Relaxed structures from a DFT study of a Si vacancy near the interface of Si3N4 on Si(001)

They can include metastable forms and reference structures, such as a clean host or a free molecule. Learned potentials proposed many of the starting structures, and made any amorphous part.

A periodic cell (H36N144Si325, charge -2), relaxed in HSE06:
505
Lattice="11.5491 11.5491 0 -11.5491 11.5491 0 0.5542 0.4135 28.1478" pbc="T T T"
N 6.875 15.073 0.019
N -0.121 4.984 0.148
Si -4.992 8.949 0.089
Si 6.555 8.918 0.052
N 6.543 10.606 0.124
H -4.31 14.058 0.105
N -0.147 16.56 0.093
N -5 10.636 0.163
N -4.67 15.018 0.152
H 0.126 5.952 0.304
H 0.107 17.522 0.276
N -7.484 15.444 0.521
N 4.049 15.481 0.462
N -7.393 11.764 0.598
N 4.156 11.757 0.573
Si -1.838 11.996 0.815
Si 9.71 11.984 0.813
Si -1.62 4.541 1.002
Si -1.834 8.468 0.974
Si -1.619 16.087 0.984
Si -1.838 19.999 0.975
Si 2.49 15.01 1.142
Si 2.548 11.506 1.239
Si 5.656 15.348 1.206
Si 2.546 3.375 1.254
Si -8.989 11.483 1.299
Si -5.91 15.281 1.327
Si 2.82 7.68 1.375
Si 5.642 11.397 1.415
Si 2.821 19.268 1.351
Si -5.919 11.41 1.476
Si 5.214 7.802 1.58
Si -6.35 7.852 1.611
Si -1.56 2.359 2.218
Si -1.578 13.921 2.214
Si 2.131 17.198 2.329
Si 2.14 5.609 2.389
Si -1.77 6.388 2.38
Si -1.777 17.926 2.375
Si -5.656 5.803 2.498
Si -1.946 10.203 2.486
Si 9.633 10.192 2.482
Si 2.158 9.621 2.581
Si 6.003 13.46 2.567
Si -5.66 17.328 2.551
Si -9.317 9.608 2.657
Si 2.277 13.349 2.699
Si -5.671 13.403 2.793
Si 5.714 9.666 2.939
Si -9.136 13.256 2.896
Si -5.973 9.706 3.035
Si 0.188 6.045 3.713
Si -3.514 13.722 3.698
Si 8.048 13.715 3.717
Si 0.195 17.611 3.691
Si 0.117 21.451 3.743
Si 0.244 2.142 3.766
Si -3.675 6.064 3.768
Si 0.085 9.887 3.762
Si 0.209 13.707 3.779
Si -3.665 17.601 3.786
Si 3.975 5.68 3.927
Si -3.786 9.882 3.933
Si 3.969 17.305 3.861
Si 7.826 9.856 3.953
Si 4.156 13.467 4.05
Si 3.835 9.703 4.227
Si -7.805 9.945 4.458
Si -7.413 13.061 4.654
Si -3.615 4.091 5.106
Si 0.197 4.099 5.111
Si 0.163 7.932 5.136
Si -3.619 15.629 5.117
Si 0.186 15.669 5.101
Si 0.18 19.497 5.119
Si 0.2 0.239 5.175
Si -3.713 7.918 5.218
Si 7.859 7.897 5.242
Si 0.167 11.784 5.181
Si 7.91 11.831 5.22
Si -3.64 11.863 5.197
Si 3.936 19.296 5.197
Si 3.947 7.656 5.32
Si -7.501 15.367 5.346
Si 4.049 15.474 5.282
Si 4.011 11.655 5.485
Si -9.248 11.868 6.277
Si -5.725 11.952 6.308
Si -1.716 4.066 6.504
Si -5.667 7.891 6.528
Si -1.754 7.878 6.53
Si -1.718 15.624 6.507
Si 2.069 15.608 6.548
Si 6.018 15.613 6.541
Si -1.726 19.428 6.536
Si 2.065 4.057 6.585
Si 2.018 7.863 6.608
Si 5.93 7.863 6.592
Si -1.739 11.749 6.579
Si 9.839 11.746 6.575
Si -5.527 15.631 6.57
Si 2.057 19.44 6.56
Si 2.017 11.772 6.673
Si 6.02 11.758 6.672
Si -5.679 9.933 7.733
Si -9.412 9.926 7.763
Si 2.038 2.095 7.872
Si -1.73 2.16 7.902
Si -5.593 5.99 7.914
Si -1.744 5.967 7.914
Si -1.759 9.795 7.921
Si 9.822 9.795 7.927
Si -5.58 13.702 7.898
Si -1.739 13.715 7.901
Si -1.732 17.519 7.921
Si 2.057 17.53 7.923
Si 2.041 5.959 7.96
Si 5.973 5.972 7.96
Si 2.062 9.79 7.961
Si 5.976 9.782 7.963
Si 2.039 13.728 7.968
Si 5.977 13.726 7.962
Si -7.538 9.839 9.189
Si -3.759 9.824 9.193
Si -7.557 13.724 9.213
Si 0.246 21.368 9.23
Si 0.17 2.159 9.295
Si -3.679 5.981 9.275
Si 0.148 5.957 9.326
Si 4.005 5.981 9.274
Si 0.151 9.767 9.33
Si 4.017 9.797 9.291
Si 7.898 9.762 9.319
Si -3.665 13.712 9.268
Si 0.135 13.722 9.33
Si 4.008 13.728 9.277
Si 7.911 13.722 9.295
Si -3.656 17.525 9.302
Si 0.173 17.512 9.31
Si 4.007 17.539 9.252
Si -7.536 11.766 10.532
Si 0.173 0.198 10.582
Si 3.993 4.072 10.637
Si -7.534 7.91 10.621
Si -3.717 7.894 10.646
Si 0.161 11.746 10.608
Si -3.675 11.753 10.554
Si 4.015 11.758 10.581
Si 7.891 11.756 10.585
Si -3.675 4.097 10.686
Si 0.167 4.066 10.704
Si 0.162 7.844 10.729
Si 7.881 7.846 10.725
Si 4.012 7.868 10.686
Si -3.679 15.626 10.681
Si 0.165 15.638 10.718
Si 3.997 15.652 10.654
Si 0.206 19.435 10.668
Si -1.769 11.689 11.932
Si 9.808 11.691 11.935
Si -9.44 11.777 11.914
Si -5.613 11.794 11.88
Si 2.099 11.772 11.941
Si 5.95 11.79 11.908
Si -5.643 7.868 12.044
Si -5.644 15.648 12.011
Si 5.912 15.656 12.019
Si -1.752 4.091 12.056
Si 2.109 4.094 12.062
Si -1.793 7.829 12.052
Si 5.921 7.849 12.083
Si 2.11 7.851 12.103
Si -1.76 15.637 12.06
Si 2.109 15.651 12.071
Si -1.724 19.374 12.061
Si 2.129 19.419 12.066
Si -5.577 9.896 13.245
Si -1.752 13.625 13.241
Si 9.808 13.629 13.241
Si 2.144 2.119 13.324
Si -1.765 9.782 13.33
Si 9.799 9.783 13.333
Si 2.071 9.873 13.316
Si 5.977 9.887 13.266
Si -5.67 13.69 13.287
Si 2.141 13.673 13.334
Si 5.884 13.697 13.297
Si 2.077 21.432 13.297
Si -1.766 5.949 13.546
Si 5.881 5.925 13.536
Si 5.879 17.495 13.521
Si 2.133 5.943 13.574
Si -1.741 17.495 13.552
Si 2.14 17.513 13.56
Si -7.504 10.037 14.547
Si -3.701 13.589 14.511
Si 7.858 13.588 14.512
Si 0.179 2.043 14.573
Si 4.044 10.03 14.56
Si 0.171 13.586 14.573
Si -3.696 9.762 14.657
Si 0.15 9.791 14.693
Si 7.867 9.755 14.663
Si 0.164 21.347 14.69
Si -7.527 13.753 14.768
Si 4.023 13.752 14.774
Si -3.744 5.866 14.893
Si -3.732 17.413 14.894
Si 0.198 5.942 14.952
Si 0.213 17.49 14.955
Si 4.021 5.934 15.089
Si 4.023 17.495 15.079
Si -3.705 11.741 15.91
Si 7.851 11.738 15.909
Si -7.438 8.236 15.951
Si 4.111 8.225 15.961
Si 0.092 11.737 16.002
Si 11.645 11.743 16.001
Si 0.167 3.807 16.083
Si -3.781 7.886 16.127
Si 7.772 7.881 16.134
Si -7.538 11.841 16.108
Si 4.012 11.839 16.113
Si -3.686 15.305 16.068
Si 7.866 15.306 16.066
Si 0.169 15.353 16.081
Si 0.281 7.989 16.226
Si 0.286 19.543 16.223
Si -7.555 15.363 16.555
Si 3.997 15.366 16.553
H -1.935 9.815 17.127
H 9.614 9.816 17.127
Si -1.75 3.163 17.275
Si -1.811 8.323 17.296
Si -1.864 12.237 17.268
Si 9.689 12.238 17.269
Si -1.753 14.712 17.272
Si -1.806 19.874 17.298
Si -5.65 8.54 17.443
Si 2.349 8.679 17.387
Si -5.525 11.717 17.376
Si 6.03 11.712 17.374
Si -9.558 11.797 17.385
Si 1.989 11.79 17.385
Si 2.351 20.236 17.38
Si 5.898 8.533 17.452
Si -5.383 14.777 17.645
Si 6.173 14.772 17.639
Si 1.81 3.319 17.725
Si 1.81 14.864 17.719
N -5.47 10.143 18.154
N 6.082 10.139 18.155
N 2.11 10.248 18.245
N -9.439 10.254 18.243
N 1.631 1.649 18.469
N 2.769 7.436 18.545
N -5.278 13.11 18.456
N 6.282 13.106 18.451
N 1.629 13.193 18.464
N 2.773 18.987 18.532
N -5.904 7.389 18.723
N 5.641 7.388 18.738
H -5.167 6.696 18.805
H 6.377 6.695 18.821
N -1.734 3.989 18.875
N 1.34 4.521 18.948
H 0.041 7.2 18.883
H -4.732 10.104 18.865
H 6.821 10.101 18.865
N -1.741 15.545 18.868
N 6.659 15.88 18.944
N 1.34 16.071 18.937
H 0.044 18.75 18.874
N -4.899 15.886 18.951
N 4.02 5.099 19.444
Si 4.173 6.834 19.416
N -0.404 9.881 19.425
Si -1.606 11.147 19.383
Si 9.946 11.15 19.385
N 4.024 16.649 19.427
Si 4.177 18.385 19.398
N -0.403 21.433 19.428
Si 1.359 7.337 19.537
Si 1.363 18.889 19.525
Si -1.715 8.709 19.612
Si -1.712 20.259 19.614
Si -3.313 4.061 19.673
Si -3.318 15.614 19.672
Si -0.211 4.236 19.769
Si 1.256 10.149 19.782
Si -0.214 15.791 19.756
Si 1.259 21.702 19.779
Si 0.802 1.366 20.041
Si 0.796 12.914 20.033
N -2.777 10.071 20.12
N 8.775 10.073 20.122
N -0.861 12.411 20.203
N 10.692 12.415 20.203
Si -5.133 13.246 20.219
Si 6.423 13.244 20.213
Si -6.175 15.854 20.201
Si 5.377 15.851 20.185
Si 2.474 4.894 20.272
Si 2.476 16.447 20.255
H -1.48 13.188 20.401
H 10.074 13.19 20.409
N 1.643 8.734 20.549
N 1.646 20.284 20.537
N -3.719 14.171 20.611
N 7.834 14.169 20.615
N 0.51 14.467 20.649
N 0.522 2.918 20.668
N -6.437 14.26 20.719
N 5.115 14.256 20.704
N 1.741 6.333 20.816
N -9.935 11.536 20.798
N 1.61 11.536 20.794
N 1.745 17.885 20.804
H 4.013 10.245 20.885
H -7.532 10.259 20.887
N -2.234 7.758 20.987
H -5.395 8.693 21.026
H 6.158 8.689 21.023
N -2.238 19.306 20.989
N -3.142 5.042 21.089
N -3.148 16.593 21.088
N 4.151 7.165 21.194
N 4.155 18.718 21.174
N -0.59 5.05 21.28
N -0.595 16.603 21.269
Si 2.574 7.718 21.536
N -5.548 12.118 21.511
N 6.003 12.116 21.504
Si 2.58 19.272 21.524
H -5.016 5.784 21.602
Si -3.176 9.219 21.602
Si 8.374 9.218 21.602
H -5.027 17.34 21.623
Si -1.941 6.146 21.692
N -4.904 9.237 21.732
N 6.646 9.235 21.728
N -5.769 16.657 21.676
N 5.786 16.655 21.656
Si -1.946 17.693 21.695
N 3.09 4.378 21.824
N 3.097 15.925 21.801
N -7.544 10.404 21.896
N 4.005 10.401 21.892
Si -0.294 15.023 22.04
Si -3.234 15.131 21.993
Si 8.324 15.129 21.996
Si -0.285 3.473 22.058
Si 4.282 5.698 22.232
Si -8.885 11.475 22.235
Si 2.663 11.475 22.227
Si -6.651 13.341 22.174
Si 4.899 13.341 22.16
Si 4.289 17.251 22.204
Si -5.831 10.579 22.304
Si 5.718 10.578 22.296
N -1.75 2.751 22.377
N -8.368 13.125 22.367
N 3.183 13.124 22.357
N -1.757 14.306 22.374
H 0.061 8.729 22.505
H 0.042 20.273 22.484
Si 2.515 3.105 22.849
H -0.532 11.56 22.815
H 11.035 11.562 22.834
Si 2.514 14.656 22.827
N -0.242 19.483 23.048
N -0.234 7.938 23.065
N 2.409 8.062 23.125
N 2.41 19.627 23.11
N 0.835 3.04 23.238
N -2.565 9.535 23.232
N 8.986 9.532 23.232
N 0.832 14.59 23.21
N -2.264 6.416 23.419
N -2.27 17.953 23.43
N -3.542 15.342 23.7
N 8.022 15.349 23.705
Si -1.727 8.078 23.839
N -9.451 10.839 23.805
N 2.095 10.837 23.796
N -0.659 11.52 23.823
N 10.9 11.518 23.841
N -6.105 13.561 23.835
N 5.452 13.566 23.82
Si -1.728 19.618 23.836
N 4.219 5.923 23.943
N -3.321 12.483 23.876
N 8.239 12.485 23.881
Si -2.432 13.948 23.902
Si 9.129 13.953 23.91
N 4.231 17.488 23.909
Si 1.113 18.966 23.936
Si 1.112 7.413 23.962
N -5.484 10.809 24.015
N 6.069 10.808 24.007
N 1.377 17.327 24.097
N 1.367 5.776 24.165
Si -2.318 11.07 24.201
Si 9.238 11.066 24.199
H 4.424 7.91 24.261
Si 2.665 9.249 24.315
H 4.428 19.47 24.257
Si 2.667 20.797 24.315
N 3.091 3.505 24.392
N 3.093 15.066 24.366
Si -3.143 5.317 24.488
Si -4.954 12.413 24.47
Si 6.6 12.416 24.456
H 0.623 16.814 24.546
Si -3.163 16.85 24.497
H 0.616 5.277 24.634
N -7.251 8.828 24.694
N 4.299 8.821 24.691
Si 2.845 16.739 24.747
Si 2.837 5.172 24.796
Si 0.802 11.542 24.776
Si 0.449 14.297 24.837
Si 0.812 23.084 24.799
Si 0.47 2.736 24.87
N -4.497 6.278 24.901
N -4.514 17.817 24.908
Si 5.5 17.179 25.021
N -1.243 2.527 25.069
Si 5.488 5.609 25.052
N -1.255 14.063 25.061
Si -7.081 14.31 25.096
Si 4.472 14.328 25.07
N 1.403 8.446 25.33
Si -5.985 9.758 25.305
Si 5.566 9.753 25.292
N 1.4 19.982 25.316
N 1.305 13.035 25.528
N 1.313 1.469 25.568
N -1.455 8.4 25.559
N -1.45 19.937 25.554
N -6.305 15.652 25.818
N 5.233 15.678 25.785
N -2.75 10.822 25.87
N 8.8 10.807 25.863
N 0.398 15.635 25.899
N 0.434 4.044 25.971
N -2.404 4.89 26.012
N -2.466 16.385 26.038
N 0.343 10.722 26.15
N -4.971 12.535 26.209
N 6.581 12.537 26.196
N 0.358 22.252 26.167
Si -1.225 3.716 26.27
N -4.571 8.826 26.29
N 6.979 8.807 26.29
Si 0.107 9.048 26.264
N -7.618 13.249 26.339
N 3.933 13.261 26.311
Si -1.24 15.253 26.262
Si 0.114 20.58 26.267
Si -2.744 9.212 26.37
Si 8.814 9.197 26.365
N 2.837 5.274 26.539
Si 6.768 7.04 26.469
Si -4.778 7.064 26.455
N -6.793 10.559 26.542
N 4.755 10.562 26.521
N 2.819 16.875 26.484
N 5.195 6.475 26.599
N 5.194 18.055 26.559
Si 2.315 13.257 26.942
H -7.495 10.012 27.018
H 4.048 10.018 26.995
Si 8 11.909 27.046
Si -6.502 12.157 27.04
Si 5.042 12.163 27.005
Si -9.224 13.228 26.997
Si 4.465 5.008 27.123
Si -3.552 11.921 27.064
Si 4.444 16.601 27.071
Si 1.454 4.515 27.243
Si 1.422 16.113 27.161
H -1.334 3.222 27.642
H -1.263 14.766 27.64
Si -2.948 5.079 27.684
N -3.753 6.573 27.694
Si -2.985 16.577 27.724
N -3.765 18.088 27.714
Si 0.445 11.078 27.832
N 9.036 12.843 27.906
N -2.5 12.861 27.9
N 2.073 14.722 27.93
Si 0.457 22.603 27.853
N 2.099 3.128 28.033
N 0.045 9.256 28.024
N -9.505 11.851 28.044
N 2.039 11.877 27.995
N 0.042 20.779 28.027
H -3.179 7.309 28.092
H 2.998 8.268 28.09
N -2.714 8.989 28.075
N 8.834 8.964 28.067
H 7.764 14.519 28.111
H -3.166 18.813 28.095
H 3.007 19.86 28.064
